Relaxed structures from a DFT study of Bi at the Σ9 (221)[1-10] symmetric tilt grain boundary in fcc Au

They can include metastable forms and reference structures, such as a clean host or a free molecule. Learned potentials proposed many of the starting structures, and made any amorphous part.

A periodic cell (Au113Bi), relaxed in r2SCAN with the first 18 atoms held:
114
Lattice="8.7493 0 0 0 8.7493 0 0 0 26.8131" pbc="T T T"
Au 2.187 2.273 0.616
Au 5.104 2.273 0.616
Au 8.02 2.273 0.616
Au 0.729 4.647 1.268
Au 3.646 4.647 1.268
Au 6.562 4.647 1.268
Au 2.187 7.097 1.817
Au 5.104 7.097 1.817
Au 8.02 7.097 1.817
Au 0.729 2.722 24.996
Au 3.646 2.722 24.996
Au 6.562 2.722 24.996
Au 2.187 0.272 25.545
Au 5.104 0.272 25.545
Au 8.02 0.272 25.545
Au 0.729 6.647 26.197
Au 3.646 6.647 26.197
Au 6.562 6.647 26.197
Au 0.725 0.701 2.496
Au 3.643 0.7 2.496
Au 6.562 0.699 2.496
Au 2.18 3.153 3.314
Au 5.095 3.152 3.31
Au 8.012 3.154 3.315
Au 0.717 5.636 3.967
Au 3.632 5.637 3.965
Au 6.554 5.635 3.965
Au 2.173 8.058 4.595
Au 5.091 8.056 4.594
Au 8.011 8.058 4.599
Au 0.715 1.715 5.323
Au 3.632 1.71 5.32
Au 6.547 1.708 5.318
Au 2.162 4.18 6.003
Au 5.082 4.182 5.993
Au 8.005 4.181 6.004
Au 0.707 6.63 6.699
Au 3.618 6.622 6.684
Au 6.543 6.623 6.683
Au 2.161 0.292 7.376
Au 5.082 0.284 7.37
Au 8.003 0.291 7.376
Au 0.704 2.748 8.047
Au 3.621 2.754 8.023
Au 6.537 2.753 8.022
Au 5.079 5.19 8.736
Au 2.151 5.185 8.752
Au 8.006 5.183 8.755
Au 3.612 7.584 9.437
Au 6.544 7.583 9.44
Au 0.704 7.607 9.503
Au 5.075 1.301 10.05
Au 2.172 1.315 10.077
Au 7.978 1.31 10.074
Au 0.703 3.748 10.823
Au 3.643 3.768 10.787
Au 6.504 3.764 10.786
Au 7.974 6.05 11.577
Au 2.18 6.054 11.574
Au 5.079 6.098 11.571
Au 3.656 8.579 12.148
Au 6.489 8.581 12.153
Bi 0.7 8.627 12.451
Au 5.074 2.244 12.763
Au 2.239 2.373 12.757
Au 7.913 2.368 12.752
Au 3.624 6.523 14.002
Au 6.54 6.517 14.002
Au 0.706 6.346 14.07
Au 5.08 4.16 14.721
Au 2.204 4.133 14.811
Au 7.957 4.13 14.805
Au 0.705 1.696 15.188
Au 3.633 1.665 15.204
Au 6.529 1.664 15.203
Au 2.154 8.081 15.899
Au 5.083 8.077 15.904
Au 8.008 8.079 15.903
Au 0.708 5.624 16.808
Au 3.631 5.67 16.76
Au 6.534 5.666 16.761
Au 2.172 3.144 17.442
Au 8.002 3.14 17.439
Au 5.088 3.167 17.398
Au 0.713 0.731 18.015
Au 3.631 0.74 18.003
Au 6.543 0.738 18.005
Au 2.171 7.098 18.763
Au 5.088 7.1 18.765
Au 8.001 7.096 18.763
Au 0.717 4.629 19.484
Au 3.636 4.636 19.454
Au 6.547 4.634 19.454
Au 2.176 2.192 20.132
Au 5.091 2.197 20.111
Au 8.005 2.193 20.131
Au 0.713 8.518 20.799
Au 3.632 8.524 20.793
Au 6.548 8.524 20.794
Au 2.18 6.065 21.498
Au 5.094 6.065 21.493
Au 8.008 6.065 21.498
Au 0.722 3.654 22.226
Au 3.64 3.657 22.214
Au 6.553 3.657 22.217
Au 2.18 1.237 22.847
Au 5.096 1.238 22.841
Au 8.011 1.237 22.846
Au 0.721 7.518 23.499
Au 3.638 7.519 23.497
Au 6.554 7.518 23.497
Au 2.186 5.071 24.316
Au 5.102 5.071 24.313
Au 8.018 5.07 24.318

A periodic cell (Au113Bi), relaxed in r2SCAN with the first 18 atoms held:
114
Lattice="8.7493 0 0 0 8.7493 0 0 0 26.8131" pbc="T T T"
Au 2.187 2.273 0.616
Au 5.104 2.273 0.616
Au 8.02 2.273 0.616
Au 0.729 4.647 1.268
Au 3.646 4.647 1.268
Au 6.562 4.647 1.268
Au 2.187 7.097 1.817
Au 5.104 7.097 1.817
Au 8.02 7.097 1.817
Au 0.729 2.722 24.996
Au 3.646 2.722 24.996
Au 6.562 2.722 24.996
Au 2.187 0.272 25.545
Au 5.104 0.272 25.545
Au 8.02 0.272 25.545
Au 0.729 6.647 26.197
Au 3.646 6.647 26.197
Au 6.562 6.647 26.197
Au 0.727 0.699 2.485
Au 3.647 0.696 2.487
Au 6.562 0.697 2.49
Au 2.185 3.143 3.306
Au 5.104 3.143 3.31
Au 8.013 3.142 3.311
Au 0.72 5.612 3.959
Au 3.643 5.613 3.96
Au 6.556 5.619 3.964
Au 2.179 8.032 4.566
Au 5.098 8.038 4.586
Au 8.013 8.04 4.588
Au 0.717 1.693 5.305
Au 3.642 1.692 5.304
Au 6.553 1.689 5.32
Au 2.174 4.145 5.991
Au 5.097 4.148 6.005
Au 8 4.148 6.003
Au 0.707 6.576 6.662
Au 3.639 6.576 6.662
Au 6.546 6.592 6.675
Au 2.171 0.235 7.298
Au 5.086 0.266 7.36
Au 8.005 0.265 7.362
Au 0.708 2.717 8.025
Au 3.632 2.715 8.023
Au 6.542 2.711 8.055
Au 2.168 5.131 8.733
Au 5.101 5.136 8.759
Au 7.984 5.133 8.756
Au 0.699 7.511 9.385
Au 3.631 7.512 9.384
Au 6.541 7.55 9.405
Au 2.164 1.205 9.96
Au 5.08 1.27 10.074
Au 8.001 1.273 10.072
Au 0.678 3.729 10.793
Au 3.646 3.729 10.791
Au 6.535 3.713 10.88
Au 2.162 6.032 11.581
Au 5.082 6.04 11.592
Au 7.988 6.039 11.594
Au 0.685 8.487 12.071
Au 3.634 8.49 12.071
Au 6.536 8.495 12.099
Au 5.123 2.126 12.819
Au 7.945 2.132 12.814
Bi 2.162 2.204 12.82
Au 6.542 6.543 14.027
Au 0.713 6.553 14.023
Au 3.622 6.558 14.024
Au 5.084 4.172 14.682
Au 8 4.173 14.68
Au 2.171 4.231 14.832
Au 6.542 1.726 15.277
Au 0.662 1.755 15.376
Au 3.668 1.754 15.377
Au 2.167 8.148 15.92
Au 5.087 8.117 15.926
Au 7.997 8.113 15.925
Au 6.545 5.684 16.736
Au 0.693 5.711 16.767
Au 3.648 5.712 16.767
Au 5.1 3.236 17.434
Au 7.995 3.235 17.433
Au 2.173 3.21 17.477
Au 6.55 0.793 18.038
Au 0.712 0.771 18.075
Au 3.634 0.774 18.076
Au 2.174 7.124 18.769
Au 5.099 7.135 18.769
Au 7.996 7.133 18.771
Au 0.715 4.681 19.474
Au 3.636 4.681 19.472
Au 6.551 4.684 19.467
Au 5.092 2.24 20.137
Au 8.007 2.24 20.139
Au 2.173 2.235 20.158
Au 0.717 8.544 20.815
Au 3.634 8.544 20.814
Au 6.551 8.556 20.805
Au 2.181 6.089 21.511
Au 5.098 6.091 21.507
Au 8.011 6.092 21.508
Au 0.72 3.682 22.229
Au 3.638 3.682 22.229
Au 6.554 3.682 22.223
Au 5.096 1.257 22.849
Au 2.179 1.257 22.856
Au 8.011 1.258 22.851
Au 0.723 7.529 23.506
Au 3.64 7.531 23.506
Au 6.557 7.533 23.502
Au 2.187 5.073 24.329
Au 5.104 5.075 24.324
Au 8.019 5.075 24.326

A periodic cell (Au113Bi), relaxed in r2SCAN with the first 18 atoms held:
114
Lattice="8.7493 0 0 0 8.7493 0 0 0 26.8131" pbc="T T T"
Au 2.187 2.273 0.616
Au 5.104 2.273 0.616
Au 8.02 2.273 0.616
Au 0.729 4.647 1.268
Au 3.646 4.647 1.268
Au 6.562 4.647 1.268
Au 2.187 7.097 1.817
Au 5.104 7.097 1.817
Au 8.02 7.097 1.817
Au 0.729 2.722 24.996
Au 3.646 2.722 24.996
Au 6.562 2.722 24.996
Au 2.187 0.272 25.545
Au 5.104 0.272 25.545
Au 8.02 0.272 25.545
Au 0.729 6.647 26.197
Au 3.646 6.647 26.197
Au 6.562 6.647 26.197
Au 0.724 0.692 2.494
Au 3.643 0.691 2.493
Au 6.559 0.695 2.496
Au 2.182 3.131 3.301
Au 5.1 3.139 3.314
Au 8.012 3.14 3.314
Au 0.715 5.604 3.966
Au 3.637 5.603 3.966
Au 6.55 5.603 3.974
Au 2.173 8.017 4.582
Au 5.094 8.018 4.59
Au 8.001 8.018 4.591
Au 0.709 1.669 5.303
Au 3.634 1.669 5.304
Au 6.547 1.675 5.318
Au 2.163 4.117 5.982
Au 5.079 4.127 6.018
Au 7.996 4.128 6.02
Au 6.536 6.547 6.697
Au 0.702 6.557 6.678
Au 3.626 6.558 6.678
Au 2.161 0.217 7.339
Au 5.08 0.227 7.35
Au 7.994 0.225 7.353
Au 0.702 2.655 8.024
Au 3.613 2.656 8.022
Au 6.532 2.697 8.047
Au 2.16 5.069 8.726
Au 5.07 5.099 8.794
Au 7.999 5.102 8.794
Au 0.706 7.491 9.421
Au 3.605 7.489 9.422
Au 6.527 7.503 9.413
Au 5.094 1.205 10.047
Au 7.963 1.204 10.048
Au 2.157 1.183 10.057
Au 0.647 3.569 10.789
Au 3.667 3.574 10.789
Au 6.534 3.688 10.878
Au 5.12 6.041 11.633
Au 7.941 6.054 11.625
Bi 2.152 5.857 11.809
Au 6.529 8.55 12.128
Au 0.677 8.568 12.128
Au 3.637 8.566 12.124
Au 2.159 2.186 12.798
Au 5.087 2.177 12.813
Au 7.98 2.178 12.814
Au 6.531 6.639 14.084
Au 0.624 6.701 14.153
Au 3.685 6.701 14.15
Au 5.063 4.243 14.648
Au 2.152 4.263 14.649
Au 7.992 4.241 14.652
Au 0.7 1.801 15.243
Au 3.61 1.804 15.241
Au 6.529 1.82 15.251
Au 2.157 8.214 15.976
Au 5.095 8.229 16.008
Au 7.967 8.229 16.008
Au 6.539 5.719 16.749
Au 0.704 5.712 16.774
Au 3.624 5.715 16.772
Au 2.164 3.253 17.377
Au 5.077 3.26 17.383
Au 8 3.257 17.386
Au 0.71 0.846 18.063
Au 3.619 0.848 18.061
Au 6.539 0.863 18.079
Au 2.167 7.166 18.766
Au 5.086 7.166 18.772
Au 7.997 7.166 18.772
Au 6.545 4.697 19.443
Au 0.714 4.694 19.454
Au 3.627 4.694 19.453
Au 2.171 2.271 20.135
Au 5.083 2.276 20.137
Au 8.006 2.274 20.138
Au 0.713 8.574 20.811
Au 3.629 8.575 20.811
Au 6.546 8.58 20.814
Au 2.174 6.109 21.492
Au 5.092 6.106 21.49
Au 8.007 6.107 21.491
Au 0.719 3.699 22.221
Au 3.633 3.699 22.224
Au 6.55 3.699 22.218
Au 2.177 1.27 22.851
Au 5.093 1.272 22.853
Au 8.011 1.273 22.853
Au 0.721 7.536 23.501
Au 3.638 7.534 23.501
Au 6.554 7.535 23.499
Au 2.184 5.078 24.321
Au 5.102 5.079 24.318
Au 8.017 5.078 24.319

A periodic cell (Au113Bi), relaxed in r2SCAN with the first 18 atoms held:
114
Lattice="8.7493 0 0 0 8.7493 0 0 0 26.8131" pbc="T T T"
Au 2.187 2.273 0.616
Au 5.104 2.273 0.616
Au 8.02 2.273 0.616
Au 0.729 4.647 1.268
Au 3.646 4.647 1.268
Au 6.562 4.647 1.268
Au 2.187 7.097 1.817
Au 5.104 7.097 1.817
Au 8.02 7.097 1.817
Au 0.729 2.722 24.996
Au 3.646 2.722 24.996
Au 6.562 2.722 24.996
Au 2.187 0.272 25.545
Au 5.104 0.272 25.545
Au 8.02 0.272 25.545
Au 0.729 6.647 26.197
Au 3.646 6.647 26.197
Au 6.562 6.647 26.197
Au 0.725 0.702 2.497
Au 3.641 0.701 2.491
Au 6.561 0.702 2.491
Au 2.18 3.146 3.315
Au 5.094 3.147 3.318
Au 8.014 3.149 3.316
Au 0.718 5.625 3.964
Au 3.636 5.622 3.964
Au 6.549 5.621 3.964
Au 2.173 8.054 4.583
Au 5.091 8.057 4.582
Au 8.007 8.054 4.584
Au 0.712 1.717 5.338
Au 3.629 1.706 5.327
Au 6.546 1.709 5.326
Au 2.163 4.156 6.013
Au 5.082 4.154 6.022
Au 8.002 4.155 6.014
Au 0.707 6.6 6.661
Au 3.629 6.606 6.656
Au 6.534 6.603 6.659
Au 2.157 0.281 7.353
Au 5.081 0.29 7.359
Au 8.001 0.278 7.356
Au 0.705 2.738 8.123
Au 3.612 2.726 8.073
Au 6.545 2.728 8.076
Au 2.181 5.152 8.749
Au 7.975 5.154 8.746
Au 5.075 5.131 8.767
Au 0.701 7.534 9.387
Au 6.513 7.549 9.383
Au 3.635 7.55 9.38
Au 2.187 1.218 10.082
Au 7.969 1.219 10.084
Au 5.082 1.275 10.083
Au 3.66 3.709 10.907
Au 6.497 3.716 10.903
Bi 0.706 3.755 11.115
Au 5.079 6.061 11.597
Au 2.228 6.181 11.558
Au 7.934 6.176 11.56
Au 0.702 8.532 12.123
Au 3.672 8.521 12.135
Au 6.49 8.519 12.138
Au 5.083 2.157 12.843
Au 2.234 2.015 12.912
Au 7.926 2.015 12.914
Au 0.712 6.517 14.002
Au 3.625 6.528 14.041
Au 6.548 6.524 14.042
Au 2.168 4.14 14.681
Au 8.001 4.14 14.684
Au 5.083 4.163 14.711
Au 0.709 1.716 15.3
Au 3.647 1.709 15.33
Au 6.517 1.709 15.333
Au 2.162 8.098 15.921
Au 5.085 8.081 15.946
Au 8.008 8.097 15.918
Au 0.713 5.657 16.724
Au 3.624 5.654 16.745
Au 6.553 5.652 16.746
Au 2.172 3.194 17.415
Au 5.091 3.195 17.435
Au 8.009 3.191 17.418
Au 0.717 0.758 18.043
Au 3.632 0.753 18.057
Au 6.551 0.752 18.057
Au 2.171 7.101 18.752
Au 5.093 7.095 18.761
Au 8.011 7.1 18.752
Au 0.718 4.653 19.451
Au 3.633 4.652 19.459
Au 6.555 4.652 19.459
Au 2.174 2.217 20.131
Au 5.094 2.214 20.138
Au 8.012 2.216 20.132
Au 0.72 8.529 20.799
Au 3.635 8.527 20.8
Au 6.554 8.525 20.803
Au 2.179 6.074 21.496
Au 5.097 6.072 21.5
Au 8.015 6.074 21.496
Au 0.722 3.669 22.22
Au 3.637 3.668 22.22
Au 6.556 3.668 22.219
Au 2.18 1.246 22.844
Au 5.096 1.244 22.847
Au 8.012 1.246 22.846
Au 0.725 7.524 23.499
Au 3.64 7.523 23.499
Au 6.558 7.522 23.5
Au 2.187 5.071 24.321
Au 5.104 5.072 24.32
Au 8.02 5.072 24.322

A periodic cell (Au113Bi), relaxed in r2SCAN with the first 18 atoms held:
114
Lattice="8.7493 0 0 0 8.7493 0 0 0 26.8131" pbc="T T T"
Au 2.187 2.273 0.616
Au 5.104 2.273 0.616
Au 8.02 2.273 0.616
Au 0.729 4.647 1.268
Au 3.646 4.647 1.268
Au 6.562 4.647 1.268
Au 2.187 7.097 1.817
Au 5.104 7.097 1.817
Au 8.02 7.097 1.817
Au 0.729 2.722 24.996
Au 3.646 2.722 24.996
Au 6.562 2.722 24.996
Au 2.187 0.272 25.545
Au 5.104 0.272 25.545
Au 8.02 0.272 25.545
Au 0.729 6.647 26.197
Au 3.646 6.647 26.197
Au 6.562 6.647 26.197
Au 0.726 0.693 2.495
Au 3.644 0.692 2.491
Au 6.557 0.691 2.489
Au 2.179 3.137 3.306
Au 5.096 3.145 3.305
Au 8.012 3.138 3.307
Au 0.715 5.603 3.965
Au 3.63 5.607 3.974
Au 6.55 5.606 3.975
Au 2.173 8.02 4.593
Au 5.089 8.014 4.595
Au 8.006 8.019 4.591
Au 0.713 1.667 5.306
Au 3.632 1.675 5.295
Au 6.543 1.671 5.296
Au 2.161 4.114 6.001
Au 5.08 4.133 6.007
Au 7.998 4.112 6.004
Au 0.705 6.542 6.691
Au 3.616 6.551 6.699
Au 6.543 6.555 6.702
Au 5.074 0.23 7.343
Au 2.17 0.237 7.364
Au 7.987 0.239 7.359
Au 0.699 2.659 8.043
Au 3.633 2.663 8.027
Au 6.513 2.662 8.03
Au 2.198 5.024 8.776
Au 7.952 5.029 8.779
Au 5.08 5.08 8.791
Au 3.66 7.494 9.432
Au 6.489 7.512 9.428
Bi 0.703 7.45 9.619
Au 2.184 1.324 10.103
Au 5.071 1.258 10.084
Au 7.964 1.319 10.105
Au 0.696 3.71 10.879
Au 3.649 3.718 10.9
Au 6.5 3.721 10.903
Au 5.073 6.08 11.657
Au 2.175 5.894 11.871
Au 7.971 5.906 11.863
Au 3.582 8.523 12.101
Au 6.558 8.525 12.108
Au 0.696 8.617 12.316
Au 5.07 2.134 12.822
Au 2.18 2.216 12.816
Au 7.96 2.215 12.817
Au 3.652 6.674 14.118
Au 6.499 6.668 14.12
Au 0.699 6.643 14.16
Au 5.077 4.227 14.647
Au 2.167 4.25 14.664
Au 7.986 4.248 14.665
Au 0.7 1.785 15.229
Au 3.615 1.797 15.258
Au 6.534 1.796 15.259
Au 2.165 8.202 15.989
Au 5.077 8.211 16.003
Au 7.987 8.2 15.992
Au 0.708 5.699 16.785
Au 3.628 5.705 16.76
Au 6.539 5.706 16.763
Au 2.166 3.241 17.382
Au 5.085 3.25 17.389
Au 8.004 3.24 17.384
Au 0.709 0.832 18.059
Au 3.623 0.838 18.067
Au 6.544 0.838 18.066
Au 2.17 7.156 18.773
Au 5.086 7.155 18.772
Au 8 7.155 18.774
Au 3.63 4.686 19.448
Au 0.716 4.681 19.456
Au 6.549 4.684 19.45
Au 2.171 2.261 20.134
Au 5.09 2.263 20.135
Au 8.007 2.26 20.135
Au 0.714 8.566 20.813
Au 3.632 8.569 20.813
Au 6.546 8.569 20.813
Au 2.176 6.099 21.493
Au 5.092 6.098 21.49
Au 8.008 6.1 21.492
Au 0.719 3.692 22.223
Au 3.635 3.692 22.219
Au 6.552 3.692 22.22
Au 2.177 1.266 22.852
Au 5.095 1.268 22.853
Au 8.011 1.266 22.852
Au 0.721 7.53 23.501
Au 3.638 7.531 23.5
Au 6.553 7.531 23.499
Au 2.185 5.077 24.321
Au 5.101 5.078 24.318
Au 8.017 5.078 24.319

A periodic cell (Au113Bi), relaxed in r2SCAN with the first 18 atoms held:
114
Lattice="8.7493 0 0 0 8.7493 0 0 0 26.8131" pbc="T T T"
Au 2.187 2.273 0.616
Au 5.104 2.273 0.616
Au 8.02 2.273 0.616
Au 0.729 4.647 1.268
Au 3.646 4.647 1.268
Au 6.562 4.647 1.268
Au 2.187 7.097 1.817
Au 5.104 7.097 1.817
Au 8.02 7.097 1.817
Au 0.729 2.722 24.996
Au 3.646 2.722 24.996
Au 6.562 2.722 24.996
Au 2.187 0.272 25.545
Au 5.104 0.272 25.545
Au 8.02 0.272 25.545
Au 0.729 6.647 26.197
Au 3.646 6.647 26.197
Au 6.562 6.647 26.197
Au 0.721 0.7 2.491
Au 3.647 0.699 2.49
Au 6.559 0.697 2.501
Au 2.178 3.152 3.306
Au 5.1 3.15 3.311
Au 8.003 3.152 3.311
Au 0.711 5.628 3.962
Au 3.636 5.629 3.963
Au 6.547 5.648 3.961
Au 2.17 8.035 4.562
Au 5.089 8.051 4.608
Au 8.003 8.053 4.61
Au 0.707 1.705 5.303
Au 3.633 1.703 5.303
Au 6.541 1.7 5.336
Au 2.161 4.17 5.99
Au 5.095 4.185 5.991
Au 7.98 4.183 5.991
Au 0.695 6.579 6.693
Au 3.626 6.58 6.69
Au 6.535 6.617 6.71
Au 2.161 0.23 7.29
Au 5.071 0.285 7.396
Au 8.004 0.288 7.395
Au 0.668 2.77 8.004
Au 3.645 2.766 8.001
Au 6.53 2.759 8.052
Au 2.159 5.126 8.793
Au 5.078 5.147 8.799
Au 7.982 5.147 8.798
Au 0.681 7.537 9.435
Au 3.637 7.537 9.434
Au 6.538 7.583 9.448
Bi 2.16 1.341 10.13
Au 5.118 1.324 10.104
Au 7.945 1.336 10.101
Au 6.531 3.833 10.917
Au 0.691 3.905 10.997
Au 3.626 3.909 11
Au 5.094 6.213 11.615
Au 7.98 6.21 11.618
Au 2.159 6.261 11.616
Au 6.531 8.62 12.223
Au 0.659 8.612 12.323
Au 3.649 8.611 12.329
Au 5.079 2.259 12.789
Au 7.983 2.259 12.793
Au 2.158 2.283 12.878
Au 0.709 6.505 14.07
Au 3.624 6.503 14.07
Au 6.541 6.548 14.055
Au 5.091 4.17 14.743
Au 7.99 4.171 14.744
Au 2.166 4.184 14.806
Au 6.539 1.697 15.224
Au 0.695 1.703 15.253
Au 3.634 1.702 15.252
Au 2.168 8.109 15.94
Au 5.083 8.109 15.94
Au 8.001 8.107 15.942
Au 0.708 5.673 16.791
Au 3.636 5.671 16.791
Au 6.548 5.671 16.769
Au 2.175 3.169 17.441
Au 5.095 3.181 17.418
Au 8.006 3.18 17.419
Au 0.716 0.758 18.039
Au 3.635 0.759 18.039
Au 6.55 0.766 18.028
Au 2.176 7.111 18.779
Au 5.097 7.114 18.774
Au 8.005 7.114 18.777
Au 0.721 4.647 19.47
Au 3.64 4.647 19.468
Au 6.556 4.65 19.46
Au 2.18 2.211 20.141
Au 5.096 2.215 20.13
Au 8.012 2.214 20.13
Au 0.719 8.535 20.809
Au 3.637 8.534 20.81
Au 6.552 8.538 20.806
Au 2.183 6.074 21.503
Au 5.1 6.074 21.501
Au 8.014 6.076 21.502
Au 0.724 3.668 22.224
Au 3.642 3.667 22.224
Au 6.558 3.667 22.219
Au 5.099 1.247 22.848
Au 8.014 1.248 22.85
Au 2.182 1.248 22.852
Au 0.725 7.521 23.501
Au 3.641 7.521 23.503
Au 6.557 7.523 23.5
Au 2.186 5.071 24.322
Au 5.105 5.072 24.32
Au 8.019 5.073 24.319

A periodic cell (Au114), relaxed in r2SCAN with the first 18 atoms held:
114
Lattice="8.7493 0 0 0 8.7493 0 0 0 26.8131" pbc="T T T"
Au 2.187 2.273 0.616
Au 5.104 2.273 0.616
Au 8.02 2.273 0.616
Au 0.729 4.647 1.268
Au 3.646 4.647 1.268
Au 6.562 4.647 1.268
Au 2.187 7.097 1.817
Au 5.104 7.097 1.817
Au 8.02 7.097 1.817
Au 0.729 2.722 24.996
Au 3.646 2.722 24.996
Au 6.562 2.722 24.996
Au 2.187 0.272 25.545
Au 5.104 0.272 25.545
Au 8.02 0.272 25.545
Au 0.729 6.647 26.197
Au 3.646 6.647 26.197
Au 6.562 6.647 26.197
Au 0.728 0.699 2.503
Au 3.644 0.699 2.503
Au 6.561 0.699 2.504
Au 2.184 3.149 3.321
Au 5.1 3.149 3.322
Au 8.017 3.149 3.322
Au 0.724 5.623 3.978
Au 3.64 5.623 3.978
Au 6.556 5.623 3.978
Au 2.181 8.043 4.605
Au 5.097 8.043 4.605
Au 8.014 8.043 4.605
Au 0.723 1.703 5.334
Au 3.639 1.702 5.334
Au 6.555 1.703 5.334
Au 2.175 4.162 6.027
Au 5.092 4.162 6.027
Au 8.008 4.162 6.027
Au 0.717 6.596 6.703
Au 3.633 6.596 6.703
Au 6.55 6.596 6.703
Au 2.175 0.281 7.378
Au 5.091 0.282 7.378
Au 8.008 0.281 7.378
Au 0.711 2.741 8.07
Au 3.628 2.741 8.07
Au 6.544 2.741 8.07
Au 2.17 5.149 8.801
Au 5.086 5.149 8.801
Au 8.002 5.149 8.801
Au 0.711 7.569 9.428
Au 3.627 7.569 9.428
Au 6.543 7.569 9.428
Au 2.166 1.296 10.082
Au 5.083 1.296 10.082
Au 7.999 1.296 10.082
Au 0.707 3.743 10.902
Au 3.623 3.743 10.901
Au 6.539 3.743 10.901
Au 2.165 6.091 11.593
Au 5.081 6.091 11.593
Au 7.997 6.091 11.593
Au 0.705 8.55 12.132
Au 3.621 8.55 12.132
Au 6.538 8.55 12.132
Au 2.163 2.173 12.792
Au 5.08 2.173 12.792
Au 7.996 2.173 12.792
Au 0.703 6.553 14.02
Au 3.619 6.553 14.02
Au 6.536 6.553 14.02
Au 2.16 4.176 14.671
Au 5.077 4.176 14.671
Au 7.993 4.176 14.671
Au 0.704 1.719 15.223
Au 3.621 1.719 15.223
Au 6.537 1.719 15.223
Au 2.163 8.118 15.914
Au 5.08 8.118 15.914
Au 7.996 8.118 15.914
Au 0.709 5.67 16.726
Au 3.625 5.67 16.726
Au 6.542 5.67 16.726
Au 2.17 3.196 17.379
Au 5.086 3.196 17.379
Au 8.003 3.196 17.379
Au 0.711 0.775 18.014
Au 3.628 0.775 18.014
Au 6.544 0.775 18.014
Au 2.17 7.115 18.741
Au 5.087 7.115 18.741
Au 8.003 7.115 18.741
Au 0.717 4.655 19.432
Au 3.633 4.655 19.432
Au 6.55 4.655 19.432
Au 2.175 2.223 20.109
Au 5.091 2.223 20.109
Au 8.007 2.223 20.109
Au 0.716 8.538 20.786
Au 3.632 8.538 20.786
Au 6.549 8.538 20.786
Au 2.179 6.078 21.478
Au 5.095 6.078 21.478
Au 8.011 6.078 21.478
Au 0.721 3.67 22.206
Au 3.638 3.67 22.206
Au 6.554 3.67 22.205
Au 2.179 1.249 22.837
Au 5.096 1.249 22.837
Au 8.012 1.249 22.837
Au 0.724 7.524 23.491
Au 3.64 7.524 23.491
Au 6.557 7.524 23.491
Au 2.186 5.074 24.308
Au 5.103 5.074 24.307
Au 8.019 5.074 24.307

A slab (Au113Bi), relaxed in r2SCAN with the first 18 atoms held:
114
Lattice="8.7493 0 0 0 8.7493 0 0 0 38.35" pbc="T T F"
Au 0.727 2.721 17.349
Au 3.644 2.721 17.349
Au 6.56 2.721 17.349
Au 2.186 0.274 17.906
Au 5.102 0.274 17.906
Au 8.019 0.274 17.906
Au 0.727 6.65 18.566
Au 3.644 6.65 18.566
Au 6.56 6.65 18.566
Au 2.186 2.276 19.787
Au 5.102 2.276 19.787
Au 8.019 2.276 19.787
Au 0.727 4.649 20.447
Au 3.644 4.649 20.447
Au 6.56 4.649 20.447
Au 2.186 7.096 21.004
Au 5.102 7.096 21.004
Au 8.019 7.096 21.004
Au 0.705 6.418 6.5
Au 3.622 6.42 6.5
Au 6.538 6.419 6.497
Au 2.163 4.077 6.947
Au 5.08 4.077 6.948
Au 7.996 4.077 6.945
Au 0.705 1.792 7.595
Au 3.622 1.792 7.596
Au 6.539 1.792 7.596
Au 2.163 8.184 8.158
Au 5.081 8.184 8.157
Au 7.996 8.184 8.157
Au 0.702 5.668 9.167
Au 3.618 5.667 9.167
Au 6.535 5.668 9.165
Au 2.162 3.211 9.754
Au 5.078 3.212 9.753
Au 7.995 3.212 9.753
Au 0.707 0.762 10.354
Au 3.623 0.762 10.355
Au 6.54 0.763 10.355
Au 2.164 7.142 11.104
Au 5.08 7.141 11.103
Au 7.996 7.142 11.104
Au 0.711 4.651 11.823
Au 3.627 4.651 11.823
Au 6.544 4.652 11.822
Au 2.172 2.209 12.46
Au 5.089 2.209 12.459
Au 8.005 2.209 12.46
Au 0.714 8.537 13.152
Au 3.632 8.537 13.153
Au 6.547 8.537 13.153
Au 2.176 6.082 13.848
Au 5.093 6.082 13.847
Au 8.009 6.083 13.848
Au 0.721 3.668 14.568
Au 3.638 3.668 14.568
Au 6.554 3.668 14.568
Au 2.179 1.248 15.193
Au 5.096 1.249 15.195
Au 8.012 1.249 15.194
Au 0.723 7.525 15.86
Au 3.638 7.525 15.86
Au 6.555 7.524 15.86
Au 2.185 5.075 16.672
Au 5.101 5.076 16.671
Au 8.018 5.077 16.672
Au 0.728 0.701 21.677
Au 3.642 0.7 21.679
Au 6.559 0.703 21.679
Au 2.176 3.15 22.493
Au 5.094 3.147 22.493
Au 8.009 3.147 22.494
Au 0.717 5.624 23.158
Au 3.631 5.623 23.157
Au 6.551 5.629 23.155
Au 2.173 8.049 23.793
Au 5.092 8.043 23.786
Au 8.006 8.045 23.785
Au 0.714 1.703 24.509
Au 3.622 1.704 24.508
Au 6.543 1.706 24.51
Au 2.166 4.161 25.195
Au 5.084 4.157 25.193
Au 7.996 4.158 25.193
Au 0.709 6.593 25.886
Au 3.621 6.595 25.884
Au 6.537 6.575 25.902
Au 5.078 0.27 26.53
Au 7.997 0.268 26.528
Au 2.163 0.301 26.581
Au 0.708 2.756 27.255
Au 3.611 2.753 27.254
Au 6.534 2.754 27.253
Au 2.162 5.138 27.972
Au 5.064 5.12 27.985
Au 8.006 5.119 27.984
Au 0.705 7.583 28.594
Au 3.606 7.585 28.594
Au 6.532 7.562 28.6
Au 5.068 1.27 29.182
Au 7.991 1.272 29.182
Au 2.155 1.361 29.311
Au 6.529 3.804 30.148
Au 0.698 3.78 30.202
Au 3.614 3.783 30.2
Au 5.055 6.141 30.743
Au 8.001 6.138 30.741
Au 2.153 6.152 30.741
Au 6.525 8.393 31.402
Au 0.685 8.456 31.378
Au 3.615 8.453 31.384
Au 5.139 2.027 31.858
Au 7.91 2.026 31.859
Bi 2.152 2.106 32.22
